Relaxed structures: P-31m SrSb2O6(10-11) on C2/c Nb2O5(100)

2 cells of SrSb2O6(10-11) on 3 of Nb2O5(100), with [1-210] along [001]; the film is strained by +4.9% and +3.7% in the plane and −3.4% along its normal. The learned potential PET-MAD placed the film on the substrate, for up to three pairs of terminations. DFT then relaxed up to 6 Å on each side of the interface, with the rest of the substrate held and the rest of the film rigid, and the same atoms of each slab alone.

The interface (36 Nb, 162 O, 24 Sb and 12 Sr atoms), relaxed in r2SCAN+rVV10:
234
Lattice="0 5.5447 0 -14.6041 0 0 0 0 51.2" pbc="T T F"
O -9.876 2.349 6.798
O -5.008 2.349 6.798
O -0.14 2.349 6.798
O -14.463 5.122 6.801
O -9.595 5.122 6.801
O -4.726 5.122 6.801
Nb -10.822 0.767 7.599
Nb -5.954 0.767 7.599
Nb -1.086 0.767 7.599
O -12.273 2.125 7.583
O -7.405 2.125 7.583
O -2.537 2.125 7.583
Nb -13.527 3.539 7.598
Nb -8.659 3.539 7.598
Nb -3.791 3.539 7.598
O -12.067 4.896 7.581
O -7.199 4.896 7.581
O -2.331 4.896 7.581
O -10.251 0.87 9.39
O -5.383 0.87 9.39
O -0.515 0.87 9.39
O -14.091 3.641 9.391
O -9.223 3.641 9.391
O -4.355 3.641 9.391
O -12.452 0.005 10.727
O -7.584 0.005 10.727
O -2.716 0.005 10.727
O -11.89 2.777 10.726
O -7.022 2.777 10.726
O -2.154 2.777 10.726
Nb -10.919 1.32 11.128
Nb -6.051 1.32 11.128
Nb -1.183 1.32 11.128
Nb -13.42 4.093 11.128
Nb -8.552 4.093 11.128
Nb -3.684 4.093 11.128
O -14.252 2.2 11.934
O -9.384 2.2 11.934
O -4.516 2.2 11.934
O -10.088 4.972 11.934
O -5.22 4.972 11.934
O -0.352 4.972 11.934
O -11.818 1.142 13.025
O -6.95 1.142 13.025
O -2.082 1.142 13.025
O -12.522 3.915 13.025
O -7.654 3.915 13.025
O -2.786 3.915 13.025
Nb -13.345 2.033 13.841
Nb -8.477 2.033 13.841
Nb -3.609 2.033 13.841
Nb -10.995 4.805 13.841
Nb -6.127 4.805 13.841
Nb -1.259 4.805 13.841
O -14.328 0.571 14.223
O -9.46 0.571 14.223
O -4.592 0.571 14.223
O -10.012 3.344 14.223
O -5.144 3.344 14.223
O -0.276 3.344 14.223
O -12.656 2.5 15.562
O -7.788 2.5 15.562
O -2.92 2.5 15.562
O -11.684 5.272 15.562
O -6.816 5.272 15.562
O -1.948 5.272 15.562
O -10.012 1.657 16.902
O -5.144 1.657 16.902
O -0.276 1.657 16.902
O -14.328 4.429 16.902
O -9.46 4.429 16.902
O -4.592 4.429 16.902
Nb -10.995 0.195 17.284
Nb -6.127 0.195 17.284
Nb -1.259 0.195 17.284
Nb -13.345 2.967 17.284
Nb -8.477 2.967 17.284
Nb -3.609 2.967 17.284
O -12.522 1.086 18.099
O -7.654 1.086 18.099
O -2.786 1.086 18.099
O -11.818 3.858 18.099
O -6.95 3.858 18.099
O -2.082 3.858 18.099
O -10.089 0.027 19.183
O -5.22 0.018 19.187
O -0.358 0.048 19.216
O -14.242 2.793 19.211
O -9.392 2.807 19.194
O -4.513 2.804 19.186
Nb -10.931 3.693 19.948
Nb -8.555 0.913 20.007
Nb -3.687 0.914 19.959
Nb -6.038 3.693 20.048
Nb -1.177 3.692 20.012
Nb -13.446 0.934 20.082
O -11.882 2.234 20.394
O -7.035 2.226 20.401
O -2.142 2.213 20.395
O -12.459 4.999 20.363
O -7.587 4.988 20.395
O -2.721 4.999 20.396
O -4.468 1.409 21.647
O -9.257 1.369 21.711
O -0.463 4.128 21.711
O -10.302 4.268 21.706
O -5.394 4.145 21.758
O -13.887 1.283 21.901
O -2.762 3.216 23.026
O -7.002 0.445 23.172
O -2.215 0.433 23.164
Nb -3.743 1.718 23.335
O -7.508 3.184 23.307
Nb -8.441 1.665 23.433
O -12.499 3.24 23.41
Nb -10.816 4.229 23.471
Nb -1.202 4.48 23.45
Nb -5.863 4.511 23.626
Nb -13.34 1.58 23.754
O -10.101 2.623 24.009
O -11.923 0.314 24.068
O -0.575 2.441 24.052
O -4.489 0.013 24.205
O -5.06 2.724 24.318
O -9.306 5.235 24.272
O -14.433 5.382 24.364
O -1.923 4 25.401
O -6.659 4.709 25.495
O -8.323 1.544 25.575
O -13.496 2.119 25.768
O -2.607 1.246 26.028
Sb -0.865 2.229 26.018
Sb -8.442 5.03 26.089
O -10.124 3.969 26.377
Sr -12.761 5.187 26.589
Sr -5.595 2.538 26.684
Sb -2.092 5.059 27.04
O -0.441 0.579 27.146
Sb -9.335 2.304 27.209
O -11.143 1.483 27.401
O -7.818 3.521 27.384
O -3.918 4.301 27.391
O -1.012 3.382 27.62
O -8.549 0.538 27.756
O -5.144 1.005 28.695
O -12.437 3.766 28.698
O -2.373 0.057 28.935
O -9.676 2.767 29.089
Sb -11.5 2.064 29.312
Sb -4.177 4.854 29.298
O -13.169 0.975 29.46
O -5.848 3.755 29.475
Sr -0.989 2.07 29.79
Sr -8.317 4.801 29.838
O -3.471 3.138 30.135
O -10.797 0.359 30.166
Sb -5.163 2.061 30.39
Sb -12.465 4.833 30.39
O -7.025 1.392 30.782
O -14.327 4.164 30.782
O -4.209 0.362 30.981
O -11.511 3.135 30.981
O -0.905 0.977 32.065
O -8.207 3.749 32.065
O -5.393 2.718 32.264
O -12.695 5.49 32.264
Sb -7.255 2.05 32.656
Sb -14.556 4.822 32.656
O -8.957 1.001 32.895
O -1.655 3.773 32.895
Sr -11.409 2.06 33.204
Sr -4.106 4.832 33.204
O -6.549 0.338 33.512
O -13.851 3.111 33.512
Sb -0.949 2.061 33.748
Sb -8.251 4.833 33.748
O -2.811 1.392 34.141
O -10.113 4.164 34.141
O -14.6 0.362 34.34
O -7.298 3.135 34.34
O -11.295 0.977 35.424
O -3.993 3.749 35.424
O -1.179 2.718 35.623
O -8.481 5.49 35.623
Sb -3.041 2.05 36.015
Sb -10.343 4.822 36.015
O -4.744 1.001 36.254
O -12.046 3.773 36.254
Sr -7.195 2.06 36.563
Sr -14.497 4.832 36.563
O -2.335 0.338 36.87
O -9.638 3.111 36.87
Sb -11.34 2.061 37.107
Sb -4.038 4.833 37.107
O -13.201 1.392 37.499
O -5.899 4.164 37.499
O -10.386 0.362 37.698
O -3.084 3.135 37.698
O -7.081 0.977 38.782
O -14.383 3.749 38.782
O -11.569 2.718 38.981
O -4.267 5.49 38.981
Sb -13.431 2.05 39.373
Sb -6.129 4.822 39.373
O -0.53 1.001 39.613
O -7.832 3.773 39.613
Sr -2.956 2.048 39.89
Sr -10.258 4.82 39.89
O -12.721 0.341 40.225
O -5.419 3.113 40.225
Sb -7.112 2.056 40.477
Sb -14.414 4.829 40.477
O -8.923 1.296 40.898
O -1.621 4.068 40.898
O -6.156 0.345 41.069
O -13.458 3.117 41.069
O -2.8 0.835 42
O -10.102 3.607 42
O -7.299 2.659 42.372
O -14.601 5.432 42.372
Sb -9.155 1.958 42.78
Sb -1.853 4.731 42.78
O -10.897 0.94 42.952
O -3.595 3.712 42.952
Sr -13.208 2.136 43.286
Sr -5.906 4.909 43.286
O -8.561 0.21 43.645
Sb -2.968 1.892 43.646
O -1.259 2.982 43.645
Sb -10.27 4.664 43.646
O -4.673 1.391 44.233
O -11.975 4.163 44.233
O -1.947 0.328 44.385
O -9.249 3.1 44.385

The strained slab of P-31m SrSb2O6(10-11) alone (72 O, 24 Sb and 12 Sr atoms), relaxed in r2SCAN+rVV10:
108
Lattice="0 5.5447 0 -14.6041 0 0 0 0 33.6" pbc="T T F"
O -9.378 1.013 7.316
O -2.077 3.785 7.316
O -13.969 2.715 7.462
O -6.667 5.488 7.462
O -2.762 1.125 8.035
O -10.064 3.897 8.035
Sb -1.061 2.221 8.054
Sb -8.363 4.993 8.055
Sr -5.418 1.975 8.392
Sr -12.72 4.747 8.392
O -0.432 0.4 8.744
O -7.734 3.172 8.744
Sb -9.47 2.157 8.911
Sb -2.167 4.929 8.911
O -11.33 1.471 9.31
O -4.028 4.243 9.31
O -8.527 0.502 9.694
O -1.224 3.274 9.694
O -5.162 1 10.618
O -12.465 3.772 10.618
O -2.401 0.042 10.785
O -9.703 2.814 10.786
Sb -11.516 2.061 11.202
Sb -4.213 4.833 11.202
O -13.198 0.997 11.459
O -5.896 3.769 11.459
Sr -1.066 2.067 11.805
Sr -8.368 4.839 11.805
O -10.797 0.364 12.065
O -3.495 3.136 12.065
Sb -5.177 2.06 12.308
Sb -12.479 4.832 12.308
O -7.038 1.391 12.701
O -14.34 4.163 12.701
O -4.223 0.361 12.9
O -11.525 3.134 12.9
O -0.918 0.975 13.984
O -8.22 3.748 13.984
O -5.406 2.717 14.183
O -12.708 5.489 14.183
Sb -7.268 2.049 14.575
Sb -14.57 4.821 14.575
O -8.971 1 14.814
O -1.669 3.772 14.814
Sr -11.422 2.059 15.123
Sr -4.12 4.831 15.123
O -6.563 0.337 15.431
O -13.865 3.11 15.431
Sb -0.963 2.06 15.667
Sb -8.265 4.832 15.667
O -2.824 1.391 16.06
O -10.126 4.163 16.06
O -0.009 0.361 16.258
O -7.311 3.134 16.258
O -11.309 0.975 17.343
O -4.006 3.748 17.343
O -1.193 2.717 17.541
O -8.495 5.489 17.541
Sb -3.054 2.049 17.933
Sb -10.356 4.821 17.933
O -4.757 1 18.173
O -12.059 3.772 18.173
Sr -7.208 2.059 18.482
Sr -14.51 4.831 18.482
O -2.349 0.337 18.789
O -9.651 3.11 18.789
Sb -11.353 2.06 19.026
Sb -4.051 4.832 19.026
O -13.215 1.391 19.418
O -5.913 4.163 19.418
O -10.399 0.361 19.617
O -3.097 3.134 19.617
O -7.095 0.975 20.701
O -14.397 3.748 20.701
O -11.583 2.717 20.9
O -4.281 5.489 20.9
Sb -13.444 2.049 21.292
Sb -6.142 4.821 21.292
O -0.543 1 21.532
O -7.845 3.772 21.532
Sr -2.969 2.047 21.809
Sr -10.271 4.819 21.809
O -12.735 0.34 22.144
O -5.433 3.112 22.144
Sb -7.125 2.055 22.396
Sb -14.428 4.827 22.396
O -8.936 1.295 22.817
O -1.634 4.067 22.817
O -6.169 0.343 22.988
O -13.471 3.116 22.988
O -2.813 0.833 23.919
O -10.115 3.606 23.919
O -7.313 2.658 24.291
O -0.011 5.431 24.291
Sb -9.168 1.957 24.699
Sb -1.866 4.729 24.699
O -10.91 0.939 24.871
O -3.608 3.711 24.871
Sr -13.221 2.135 25.205
Sr -5.919 4.907 25.205
O -8.575 0.209 25.564
Sb -2.982 1.891 25.564
O -1.272 2.981 25.564
Sb -10.284 4.663 25.564
O -4.687 1.39 26.152
O -11.989 4.162 26.152
O -1.961 0.326 26.304
O -9.263 3.099 26.304
